Relaxed point defects in Bi4Ti3O12 (Pc)

Each is one defect in a periodic cell, named by the atoms that it adds and removes. Nearby atoms may have rearranged, and its site needn't be the most stable one. Unless it was free, the lattice is the bulk crystal's, which may come from another functional.

O in place of one Ti atom (Bi32O97Ti23, charge -4), loosely relaxed in r2SCAN:
152
Lattice="-1.7951 0 10.7789 -0.8976 -10.8207 5.3895 15.8954 0 5.407" pbc="T T T"
O 3.495 -0.103 2.188
Bi 1.716 -4.025 3.07
O 1.256 -1.724 3.471
Ti 3.767 -1.365 3.646
O 5.464 -1.182 3.993
Bi 9.069 -1.433 4.161
O -0.624 -5.653 4.659
O -0.684 -0.278 4.713
O 2.953 -5.368 4.833
O 3.189 -2.553 5.189
O 7.555 -5.354 5.427
O 7.523 -2.664 5.426
Bi 1.269 -1.417 5.725
O 0.861 -9.302 5.811
Bi 1.513 -6.921 5.954
O 0.811 -3.633 6.041
Ti 3.317 -9.534 6.297
Ti 3.253 -4.109 6.32
O 12.025 -2.544 6.388
Bi 6.135 -1.205 6.467
Bi 6.015 -6.673 6.611
O 11.473 -5.136 6.699
O 4.962 -4.43 6.706
Bi 8.621 -3.939 6.84
O 15.161 -2.505 6.92
O -1.104 -10.575 7.372
O 9.515 -7.088 7.447
O 2.329 -5.404 7.383
O -1.055 -5.179 7.354
O 9.508 -1.7 7.44
O 2.562 -8.275 7.514
O 2.509 -0.129 7.559
Ti 11.261 -6.726 7.673
Ti 11.244 -1.336 7.675
Bi 13.324 -4.03 7.774
O 2.764 -2.912 7.905
O 7.183 -8.199 8.093
O 7.075 -5.464 8.144
O 7.094 -2.741 8.105
O 7.123 -0.027 8.144
O 13.365 -6.342 8.262
Ti 15.33 -1.281 8.318
O 13.35 -0.93 8.266
Bi 0.919 -4.17 8.466
O 4.855 -7.198 8.614
Bi 1.113 -9.239 8.725
O 0.318 -7.1 8.814
O 0.365 -1.623 8.897
Ti 2.854 -1.361 9.031
Bi 5.641 -9.423 9.123
O 11.583 -8.273 9.079
O 11.583 -2.876 9.075
Bi 5.599 -4.163 9.187
O 4.559 -1.125 9.331
O 11.012 -5.691 9.408
O 11.009 -0.281 9.391
Bi 8.22 -6.881 9.549
Bi 8.184 -1.496 9.538
O 14.703 -8.3 9.587
O 4.47 -6.178 9.566
O 14.708 -2.887 9.596
O -1.44 -5.6 10.068
O 9.061 -3.718 10.146
O -1.68 -0.33 10.121
O 9.061 -9.081 10.169
O 2.056 -10.81 10.263
O 1.821 -5.156 10.318
Ti 10.811 -9.491 10.365
O 2.168 -8.209 10.444
Bi 12.864 -6.784 10.432
Ti 10.802 -4.076 10.377
Bi 12.881 -1.383 10.459
O 2.309 -2.471 10.615
O 6.693 -10.776 10.843
O 6.611 -8.039 10.776
O 6.684 -5.32 10.849
O 6.651 -2.631 10.864
O 12.868 -9.868 10.957
Bi 0.542 -6.777 11.034
O 12.915 -4.462 10.964
Ti 14.912 -4.109 11.004
Ti 14.947 -9.476 11.055
Bi 0.373 -1.293 11.126
O -0.109 -9.234 11.562
O -0.113 -3.565 11.62
Ti 2.344 -4.018 11.725
Ti 2.401 -9.556 11.768
O 11.142 -7.932 11.782
Bi 5.14 -6.577 11.787
O 11.133 -2.538 11.771
Bi 5.245 -1.232 11.897
O 4.131 -9.74 12.017
O 4.072 -4.369 11.965
O 10.546 -10.529 12.105
O 10.572 -5.122 12.107
Bi 7.724 -9.313 12.23
O 14.367 -7.951 12.281
Bi 7.74 -3.93 12.276
O 14.315 -2.511 12.303
O -2.04 -10.543 12.841
O 8.611 -7.079 12.81
O -1.952 -5.164 12.783
O 1.513 -5.482 12.922
O 8.607 -1.687 12.852
Bi 12.373 -9.455 13.136
Ti 10.341 -6.732 13.075
Bi 12.384 -4.019 13.148
Ti 10.347 -1.317 13.074
O 1.879 -8.288 13.18
O 1.87 -2.92 13.318
O 6.185 -8.153 13.517
O 6.211 -5.418 13.516
O 6.164 -2.733 13.524
O 6.253 -0.038 13.498
O 12.44 -0.961 13.648
Ti 14.421 -6.743 13.693
O 12.49 -6.349 13.664
Ti 14.445 -1.349 13.733
Bi -0.056 -9.42 13.831
O -0.502 -7.181 14.146
Ti 1.942 -6.735 14.349
O 10.696 -8.278 14.469
O 10.675 -2.886 14.456
Bi 4.803 -9.534 14.576
O 3.65 -6.46 14.551
Bi 4.762 -4.183 14.583
O 10.137 -5.688 14.8
O 10.082 -0.26 14.775
O 13.855 -8.28 15.019
Bi 7.244 -6.868 14.951
O 13.848 -2.889 14.995
O 8.18 -9.119 15.509
O 8.162 -3.712 15.535
O 1.192 -10.741 15.61
Ti 9.905 -9.513 15.766
Ti 9.901 -4.055 15.769
O 1.502 -7.974 15.86
Bi 11.922 -6.793 15.864
Bi 12.015 -1.327 15.857
O 5.769 -10.773 16.204
O 5.758 -8.102 16.186
O 12.01 -9.888 16.357
Ti 13.986 -9.478 16.421
O 12.049 -4.473 16.359
Ti 13.998 -4.082 16.414
O 10.248 -7.939 17.157
O 9.645 -10.544 17.469
O 3.244 -9.66 17.477
Bi 6.889 -9.364 17.607
O 13.368 -7.953 17.7
Bi 11.546 -9.446 18.557
Ti 13.6 -6.759 19.142

O in place of one Ti atom (Bi32O97Ti23, charge +1, atomic moments summing to 0.9 μB), loosely relaxed in r2SCAN:
152
Lattice="-1.7951 0 10.7789 -0.8976 -10.8207 5.3895 15.8954 0 5.407" pbc="T T T"
O 3.375 -0.078 2.16
Bi 1.708 -4.025 3.059
O 1.302 -1.695 3.43
Ti 3.731 -1.308 3.663
O 5.445 -1.075 3.951
Bi 9.053 -1.494 4.137
O -0.543 -0.15 4.615
O -0.536 -5.565 4.693
O 2.929 -5.262 4.802
O 3.237 -2.437 5.223
O 3.266 -7.849 5.359
O 7.521 -2.672 5.401
Ti -0.932 -9.484 5.601
Bi 1.269 -1.264 5.738
Bi 1.268 -6.759 5.772
Ti 3.262 -9.536 6.231
Ti 3.321 -4.041 6.235
O 0.83 -3.514 6.176
O 0.953 -9.081 6.266
Bi 6.077 -6.655 6.395
O 12.052 -2.556 6.403
Bi 6.076 -1.222 6.442
O 5.026 -4.351 6.549
O 11.486 -5.136 6.713
Bi 8.621 -3.948 6.813
O 15.15 -2.531 6.953
O -1.005 -10.592 7.336
O 2.346 -5.355 7.322
O 9.491 -7.07 7.428
O 9.523 -1.703 7.444
O -0.73 -5.113 7.52
O 2.364 -0.147 7.596
Ti 11.218 -6.745 7.686
Ti 11.253 -1.343 7.694
Bi 13.305 -4.076 7.781
O 2.842 -2.92 7.963
O 7.069 -8.182 8.085
O 7.041 -5.48 8.102
O 7.062 -2.755 8.109
O 7.119 -0.053 8.115
O 3.033 -8.588 8.174
O 13.445 -6.407 8.273
Bi 1.011 -4.086 8.327
Ti 15.337 -1.329 8.327
O 13.393 -0.902 8.291
Bi 0.764 -9.484 8.474
O 3.266 -7.252 8.6
O 4.55 -7.017 8.744
O 0.396 -7.253 8.85
O 0.373 -2.093 8.907
O 11.555 -8.287 9.048
Bi 5.655 -9.594 9.14
Bi 5.655 -4.096 9.124
O 11.614 -2.86 9.111
Ti 2.836 -1.332 9.05
O 4.546 -1.036 9.312
O 11.091 -5.68 9.401
O 11.037 -0.267 9.403
Bi 8.115 -6.877 9.527
Bi 8.17 -1.467 9.534
O 14.943 -8.242 9.656
O 14.777 -2.82 9.652
O -1.284 -0.17 10.007
O 9.035 -9.147 10.143
O -1.485 -5.582 10.052
O 1.715 -4.971 10.143
O 9.058 -3.763 10.121
O 2.041 -10.688 10.259
Ti 10.766 -9.483 10.357
Ti 10.784 -4.08 10.388
Bi 12.859 -6.793 10.459
Bi 12.814 -1.336 10.476
O 2.404 -2.365 10.7
O 6.658 -10.792 10.804
O 6.571 -8.084 10.781
O 6.551 -5.411 10.759
O 6.597 -2.704 10.754
O 13.036 -9.82 10.92
O 2.455 -7.881 10.909
Bi 0.585 -6.781 11.033
Ti 14.899 -4.022 11.028
O 13.011 -4.551 11.054
Bi 0.379 -1.386 11.213
O 0.017 -9.128 11.543
O -0.106 -3.602 11.633
O 11.139 -7.952 11.745
Ti 2.337 -3.976 11.743
Ti 2.378 -9.466 11.776
O 11.159 -2.553 11.787
Bi 5.181 -1.235 11.837
Bi 5.142 -6.687 11.931
O 4.027 -4.382 11.971
O 10.644 -10.555 12.076
O 4.092 -9.836 12.13
O 10.587 -5.132 12.096
Bi 7.704 -9.342 12.208
Bi 7.674 -3.972 12.199
O 14.426 -7.879 12.298
O 14.236 -2.596 12.35
O -1.799 -10.75 12.704
O 8.606 -7.091 12.803
O -1.951 -5.151 12.779
O 8.616 -1.723 12.786
O 1.568 -5.499 12.895
Bi 12.399 -9.444 13.12
Ti 10.336 -6.753 13.051
Ti 10.325 -1.335 13.075
Bi 12.351 -4.035 13.194
O 1.875 -2.881 13.318
O 1.893 -8.389 13.454
O 6.141 -8.139 13.47
O 6.156 -5.468 13.482
O 6.174 -2.777 13.487
O 6.215 -0.064 13.481
O 12.549 -6.365 13.637
Ti -2.282 -6.743 13.707
Ti 14.4 -1.381 13.727
O 12.528 -0.905 13.677
Bi -0.118 -9.408 13.803
Ti 14.499 -6.79 13.774
O -0.411 -7.054 14.246
O 10.713 -8.283 14.445
Ti 1.893 -6.743 14.399
Bi 4.723 -9.61 14.515
Bi 4.715 -4.159 14.549
O 10.685 -2.847 14.491
O 3.615 -6.458 14.684
O 10.175 -5.689 14.78
O 10.129 -0.263 14.764
Bi 7.253 -6.898 14.933
O 13.914 -8.255 15.015
O 13.767 -2.803 15.083
O 8.167 -9.122 15.487
O 8.162 -3.747 15.546
O 1.031 -10.695 15.569
Ti 9.89 -9.465 15.752
Bi 11.953 -6.78 15.824
Ti 9.896 -4.098 15.789
Bi 11.911 -1.402 15.879
O 5.767 -10.809 16.191
O 5.735 -8.083 16.174
O 5.754 -5.366 16.162
O 12.09 -9.842 16.385
Ti 14.034 -9.468 16.427
O 12.03 -4.489 16.378
Ti 13.992 -4.091 16.427
O 10.239 -7.946 17.147
O 3.181 -9.854 17.295
O 9.722 -10.542 17.479
Bi 6.803 -9.352 17.617
O 13.55 -7.993 17.756
Bi 11.445 -9.421 18.541

O in place of one Ti atom (Bi32O97Ti23, charge +3, atomic moments summing to 0.9 μB), loosely relaxed in r2SCAN:
152
Lattice="-1.7951 0 10.7789 -0.8976 -10.8207 5.3895 15.8954 0 5.407" pbc="T T T"
O 3.373 -0.121 2.142
Bi 1.644 -4.006 3.106
O 1.347 -1.704 3.431
Ti 3.718 -1.337 3.679
O 5.423 -1.069 3.961
Bi 9.015 -1.497 4.148
O -0.382 -0.011 4.554
O -0.551 -5.59 4.73
O 2.945 -5.254 4.749
O 3.249 -2.416 5.253
O 3.282 -7.839 5.365
O 7.5 -2.68 5.409
Ti -0.932 -9.486 5.593
Bi 1.251 -1.286 5.744
Bi 1.253 -6.771 5.797
Ti 3.268 -9.541 6.233
O 0.964 -9.083 6.219
Ti 3.332 -4.059 6.213
O 0.858 -3.559 6.153
Bi 6.066 -6.664 6.437
O 12.063 -2.559 6.37
O 5.035 -4.359 6.53
Bi 6.071 -1.251 6.451
O 11.539 -5.151 6.683
Bi 8.581 -3.966 6.821
O 15.244 -2.562 6.945
O -0.934 -10.665 7.26
O 2.377 -5.355 7.325
O 9.48 -7.05 7.412
O 9.514 -1.711 7.418
O 2.344 -0.112 7.541
O -0.725 -5.108 7.594
Ti 11.196 -6.738 7.694
Bi 13.32 -4.09 7.748
Ti 11.23 -1.375 7.677
O 2.854 -2.911 7.952
O 7.052 -8.174 8.086
O 7.018 -5.482 8.108
O 7.042 -2.759 8.111
O 7.105 -0.053 8.118
O 3.041 -8.625 8.173
O 13.429 -6.376 8.293
Bi 1.026 -4.069 8.297
Ti 15.355 -1.331 8.317
O 13.449 -0.926 8.293
Bi 0.757 -9.567 8.466
O 3.262 -7.282 8.579
O 4.541 -7.034 8.739
O 0.449 -7.292 8.896
O 0.44 -2.06 8.874
Ti 2.817 -1.32 9.023
O 11.564 -8.27 9.057
Bi 5.627 -4.096 9.129
O 11.604 -2.864 9.086
Bi 5.64 -9.591 9.166
O 4.519 -1.02 9.283
O 11.079 -5.678 9.395
O 11.067 -0.264 9.378
Bi 8.084 -6.874 9.558
Bi 8.139 -1.47 9.553
O 14.873 -8.229 9.673
O 14.851 -2.802 9.66
O -1.262 -0.137 9.935
O 9.038 -9.153 10.126
O 1.715 -4.97 10.131
O 9.034 -3.786 10.109
O 2.002 -10.652 10.266
O -1.136 -5.717 10.303
Ti 10.759 -9.463 10.368
Ti 10.753 -4.082 10.383
Bi 12.848 -6.76 10.459
Bi 12.759 -1.364 10.465
O 2.419 -2.366 10.708
O 6.648 -10.804 10.812
O 6.552 -8.096 10.783
O 6.52 -5.409 10.766
O 6.568 -2.708 10.752
O 13.044 -9.843 10.948
Bi 0.693 -6.738 10.936
O 2.495 -7.807 10.968
O 13.018 -4.51 11.041
Ti 14.904 -4.015 11.028
Ti -1.837 -4.048 11.064
Bi 0.344 -1.337 11.184
O -0.01 -8.749 11.554
O -0.038 -3.561 11.686
Ti 2.392 -9.481 11.81
O 11.145 -7.954 11.77
Ti 2.293 -3.916 11.757
O 11.123 -2.539 11.753
Bi 5.104 -6.688 11.948
Bi 5.165 -1.237 11.855
O 3.952 -4.427 12.038
O 10.655 -10.571 12.071
O 4.095 -9.808 12.085
O 10.624 -5.138 12.092
Bi 7.665 -9.354 12.23
Bi 7.63 -3.986 12.213
O 14.294 -2.59 12.333
O 14.482 -7.898 12.35
O -1.676 -10.757 12.623
O 1.361 -5.674 12.73
O 8.581 -7.051 12.758
O -1.951 -5.149 12.833
O 8.585 -1.689 12.771
Bi 12.348 -9.469 13.13
Ti 10.287 -6.746 13.052
Ti 10.289 -1.341 13.054
Bi 12.349 -4.004 13.186
O 1.917 -2.987 13.404
O 1.915 -8.446 13.501
O 6.126 -8.136 13.48
O 6.136 -5.462 13.486
O 6.139 -2.77 13.482
O 6.196 -0.057 13.486
O 12.656 -6.248 13.733
Ti 14.454 -1.364 13.686
O 12.587 -0.944 13.661
Bi -0.135 -9.39 13.839
Ti 14.493 -6.809 13.793
O -0.445 -7.099 14.303
O 10.7 -8.259 14.442
Ti 1.865 -6.805 14.424
Bi 4.666 -4.171 14.538
O 10.668 -2.836 14.467
Bi 4.723 -9.608 14.555
O 3.576 -6.428 14.578
O 10.184 -5.677 14.766
O 10.188 -0.249 14.759
O 13.854 -8.204 15.025
Bi 7.211 -6.88 14.954
O 13.919 -2.883 15.064
O 1.024 -10.689 15.549
O 8.15 -9.149 15.469
O 8.146 -3.769 15.532
Ti 9.859 -9.471 15.746
Ti 9.873 -4.079 15.771
Bi 11.888 -1.367 15.842
Bi 11.888 -6.784 15.86
O 5.757 -10.819 16.198
O 5.717 -8.097 16.177
O 5.729 -5.39 16.158
O 12.132 -4.494 16.349
O 12.118 -9.859 16.366
Ti 13.986 -9.427 16.413
O 10.225 -7.968 17.154
O 3.182 -9.856 17.263
O 9.732 -10.557 17.455
Bi 6.78 -9.361 17.64
O 13.449 -8.016 17.797
Bi 11.417 -9.41 18.552
Ti 13.592 -6.746 19.137

O in place of one Ti atom (Bi32O97Ti23, charge -1, atomic moments summing to 0.9 μB), loosely relaxed in r2SCAN:
152
Lattice="-1.7951 0 10.7789 -0.8976 -10.8207 5.3895 15.8954 0 5.407" pbc="T T T"
O 3.354 -0.029 2.203
Bi 1.74 -4.023 3.05
O 1.289 -1.695 3.478
Ti 3.696 -1.303 3.67
O 5.419 -1.07 3.971
Bi 9.071 -1.5 4.122
O -0.579 -5.577 4.619
O -0.581 -0.19 4.67
O 2.888 -5.266 4.784
O 3.222 -2.459 5.218
O 3.248 -7.835 5.382
O 7.543 -2.662 5.403
Bi 1.279 -6.723 5.784
Bi 1.262 -1.357 5.754
O 0.833 -3.604 6.042
Ti 3.264 -9.529 6.275
O 0.914 -9.058 6.281
Ti 3.268 -4.061 6.287
Bi 6.077 -6.65 6.392
O 12.054 -2.542 6.392
Bi 6.092 -1.229 6.424
O 4.985 -4.375 6.596
O 11.491 -5.135 6.712
Bi 8.645 -3.943 6.79
O 15.222 -2.521 6.934
O 2.338 -5.379 7.318
O -0.988 -5.217 7.305
O -1.01 -10.57 7.399
O 9.513 -7.098 7.436
O 9.521 -1.708 7.448
O 2.381 -0.131 7.602
Ti 11.252 -6.754 7.682
Ti 11.264 -1.327 7.677
Bi 13.305 -4.055 7.771
O 2.801 -2.906 7.928
O 7.093 -8.191 8.088
O 7.053 -5.488 8.102
O 7.073 -2.77 8.11
O 7.115 -0.067 8.109
O 3.038 -8.532 8.2
O 13.417 -6.376 8.266
Ti 15.335 -1.344 8.339
O 13.39 -0.914 8.268
Bi 0.749 -9.457 8.48
Bi 0.96 -4.175 8.479
O 3.286 -7.212 8.627
O 0.38 -7.165 8.795
O 4.566 -6.999 8.813
O 0.417 -1.71 8.923
Ti 2.79 -1.363 9.028
Bi 5.655 -9.595 9.112
O 11.588 -8.279 9.072
Bi 5.659 -4.112 9.1
O 11.602 -2.862 9.085
O 4.512 -1.041 9.331
O 11.056 -5.683 9.401
O 11.03 -0.275 9.395
Bi 8.152 -6.887 9.512
Bi 8.193 -1.472 9.514
O 14.88 -8.254 9.648
O 14.727 -2.818 9.618
O -1.474 -5.566 9.986
O -1.443 -0.189 10.087
O 9.059 -9.126 10.15
O 9.067 -3.729 10.153
O 1.997 -10.715 10.283
O 1.998 -5.135 10.292
Ti 10.803 -9.483 10.368
Bi 12.864 -6.753 10.447
Ti 10.818 -4.077 10.377
Bi 12.859 -1.356 10.464
O 2.377 -2.422 10.668
O 6.661 -10.785 10.793
O 6.595 -8.079 10.779
O 6.57 -5.402 10.759
O 6.605 -2.696 10.751
O 2.426 -7.957 10.88
O 12.984 -9.855 10.952
Ti 14.929 -9.457 11.038
Bi 0.651 -6.766 11.019
O 12.936 -4.466 10.971
Ti 14.936 -4.051 11.024
Bi 0.368 -1.391 11.148
O -0.027 -9.133 11.585
O -0.056 -3.641 11.552
Ti 2.365 -9.522 11.783
O 11.149 -7.94 11.762
Ti 2.389 -4.014 11.754
O 11.167 -2.536 11.78
Bi 5.184 -1.245 11.814
Bi 5.185 -6.681 11.923
O 10.597 -10.541 12.081
O 4.091 -9.867 12.126
O 10.58 -5.118 12.104
O 4.095 -4.33 12.104
Bi 7.729 -9.342 12.193
Bi 7.711 -3.952 12.178
O 14.323 -7.962 12.319
O 14.325 -2.548 12.33
O -1.933 -5.177 12.727
O -1.938 -10.623 12.758
O 8.615 -7.105 12.813
O 8.628 -1.74 12.8
O 1.579 -5.508 12.937
Bi 12.41 -9.423 13.142
Ti 10.353 -6.737 13.058
Ti 10.354 -1.335 13.073
Bi 12.403 -4.038 13.151
O 1.852 -2.866 13.327
O 1.896 -8.389 13.457
O 6.148 -8.154 13.459
O 6.176 -5.489 13.492
O 6.188 -2.778 13.486
O 6.214 -0.076 13.473
Ti 14.463 -6.729 13.709
O 12.489 -6.36 13.65
Ti 14.487 -1.356 13.737
O 12.511 -0.928 13.675
Bi -0.103 -9.429 13.819
O -0.438 -7.094 14.219
Ti 1.887 -6.752 14.424
Bi 4.724 -9.63 14.503
O 10.7 -8.276 14.466
Bi 4.743 -4.16 14.515
O 10.701 -2.865 14.476
O 3.608 -6.457 14.714
O 10.14 -5.691 14.794
O 10.13 -0.268 14.775
Bi 7.259 -6.916 14.923
O 13.884 -8.265 15.017
O 13.853 -2.812 15.046
O 8.172 -9.13 15.506
O 1.093 -10.673 15.629
O 8.175 -3.727 15.552
Ti 9.908 -9.491 15.762
Bi 11.945 -6.787 15.838
Ti 9.924 -4.084 15.775
Bi 11.968 -1.368 15.849
O 5.761 -10.81 16.185
O 5.739 -8.084 16.173
O 5.768 -5.372 16.174
O 12.053 -9.857 16.367
Ti 14.03 -9.457 16.427
O 12.047 -4.46 16.353
Ti 14.013 -4.098 16.397
O 10.244 -7.946 17.152
O 3.189 -9.833 17.349
O 9.699 -10.545 17.484
Bi 6.817 -9.354 17.595
O 13.457 -7.971 17.727
Bi 11.513 -9.461 18.54
Ti 13.61 -6.735 19.098

O in place of one Ti atom (Bi32O97Ti23, charge -3, atomic moments summing to 0.9 μB), loosely relaxed in r2SCAN:
152
Lattice="-1.7951 0 10.7789 -0.8976 -10.8207 5.3895 15.8954 0 5.407" pbc="T T T"
O 3.499 -0.101 2.188
Bi 1.712 -4.027 3.065
O 1.247 -1.723 3.466
Ti 3.761 -1.357 3.641
O 5.47 -1.163 3.985
Bi 9.123 -1.477 4.138
O -0.633 -5.655 4.664
O -0.695 -0.28 4.715
O 2.959 -5.363 4.826
O 3.182 -2.538 5.176
O 7.57 -5.35 5.412
O 7.545 -2.659 5.423
Bi 1.259 -1.414 5.718
O 0.854 -9.275 5.902
Bi 1.541 -6.912 5.967
O 0.809 -3.635 6.048
Ti 3.327 -9.545 6.287
Ti 3.275 -4.091 6.298
O 12.027 -2.544 6.395
Bi 6.073 -6.625 6.477
Bi 6.144 -1.22 6.464
O 4.995 -4.359 6.636
O 11.455 -5.136 6.708
Bi 8.668 -3.928 6.824
O 15.155 -2.509 6.922
O -1.137 -10.572 7.377
O 2.379 -5.398 7.384
O -1.066 -5.174 7.359
O 2.633 -8.264 7.532
O 9.495 -7.091 7.457
O 9.51 -1.718 7.457
O 2.495 -0.121 7.56
Ti 11.252 -6.726 7.682
Ti 11.259 -1.334 7.676
Bi 13.327 -4.037 7.787
O 2.774 -2.901 7.897
O 7.093 -8.171 8.103
O 7.039 -5.461 8.129
O 7.109 -2.732 8.112
O 7.139 -0.033 8.135
O 13.36 -6.35 8.266
Ti 15.321 -1.283 8.32
O 13.334 -0.931 8.27
Bi 0.947 -4.18 8.46
Bi 1.136 -9.232 8.695
O 4.719 -7.156 8.658
O 0.328 -7.09 8.794
O 0.363 -1.651 8.899
Ti 2.842 -1.359 9.027
Bi 5.666 -9.558 9.149
O 11.573 -8.278 9.08
O 11.583 -2.879 9.086
Bi 5.651 -4.064 9.16
O 4.557 -1.114 9.329
O 11.006 -5.691 9.412
O 10.986 -0.279 9.395
Bi 8.167 -6.873 9.533
O 4.413 -6.221 9.548
Bi 8.238 -1.467 9.527
O 14.717 -8.306 9.592
O 14.698 -2.888 9.602
O -1.449 -5.604 10.066
O -1.659 -0.319 10.126
O 9.046 -9.075 10.171
O 9.058 -3.714 10.153
O 2.05 -10.805 10.256
O 1.872 -5.166 10.316
Ti 10.805 -9.495 10.361
O 2.18 -8.205 10.438
Bi 12.867 -6.787 10.437
Ti 10.811 -4.082 10.378
Bi 12.883 -1.384 10.47
O 2.326 -2.471 10.617
O 6.698 -10.777 10.826
O 6.586 -8.049 10.792
O 6.605 -5.335 10.821
O 6.65 -2.636 10.814
O 12.859 -9.867 10.953
Bi 0.562 -6.773 11.021
O 12.906 -4.47 10.968
Ti 14.909 -4.113 11.013
Ti 14.949 -9.473 11.068
Bi 0.371 -1.311 11.125
O -0.11 -9.225 11.558
O -0.111 -3.582 11.609
Ti 2.356 -4.02 11.736
Ti 2.4 -9.557 11.759
O 11.131 -7.933 11.786
O 11.141 -2.538 11.779
Bi 5.17 -6.615 11.926
Bi 5.239 -1.221 11.868
O 4.129 -9.757 12.03
O 4.072 -4.359 12.044
O 10.53 -10.532 12.102
O 10.562 -5.12 12.114
Bi 7.758 -9.303 12.204
Bi 7.753 -3.933 12.219
O 14.336 -7.948 12.284
O 14.301 -2.511 12.304
O -2.033 -10.553 12.837
O 8.604 -7.085 12.825
O -1.963 -5.161 12.786
O 8.611 -1.729 12.846
O 1.517 -5.481 12.924
Bi 12.378 -9.453 13.135
Ti 10.349 -6.732 13.074
Ti 10.356 -1.318 13.075
O 1.883 -8.281 13.172
Bi 12.387 -4.023 13.155
O 1.861 -2.909 13.316
O 6.185 -8.142 13.518
O 6.22 -5.436 13.525
O 6.187 -2.745 13.504
O 6.254 -0.052 13.507
Ti 14.416 -6.74 13.696
O 12.478 -6.352 13.669
Ti 14.444 -1.352 13.736
O 12.437 -0.953 13.658
Bi -0.062 -9.414 13.811
O -0.495 -7.168 14.147
Ti 1.937 -6.736 14.347
O 10.684 -8.281 14.478
O 10.676 -2.889 14.468
Bi 4.801 -9.566 14.563
O 3.654 -6.456 14.574
Bi 4.764 -4.142 14.552
O 10.125 -5.693 14.807
O 10.061 -0.266 14.773
Bi 7.3 -6.882 14.945
O 13.853 -8.281 15.018
O 13.834 -2.885 15.003
O 8.165 -9.106 15.542
O 1.162 -10.744 15.604
O 8.164 -3.713 15.554
Ti 9.905 -9.514 15.774
Ti 9.919 -4.065 15.774
O 1.507 -7.979 15.853
Bi 11.918 -6.803 15.871
Bi 12.019 -1.329 15.865
O 5.785 -10.767 16.208
O 5.752 -8.073 16.187
O 12 -9.883 16.364
Ti 13.982 -9.476 16.418
O 12.035 -4.481 16.364
Ti 13.992 -4.09 16.414
O 10.238 -7.936 17.167
O 3.253 -9.735 17.433
O 9.631 -10.548 17.475
Bi 6.875 -9.325 17.617
O 13.369 -7.959 17.708
Bi 11.549 -9.436 18.568
Ti 13.604 -6.759 19.149
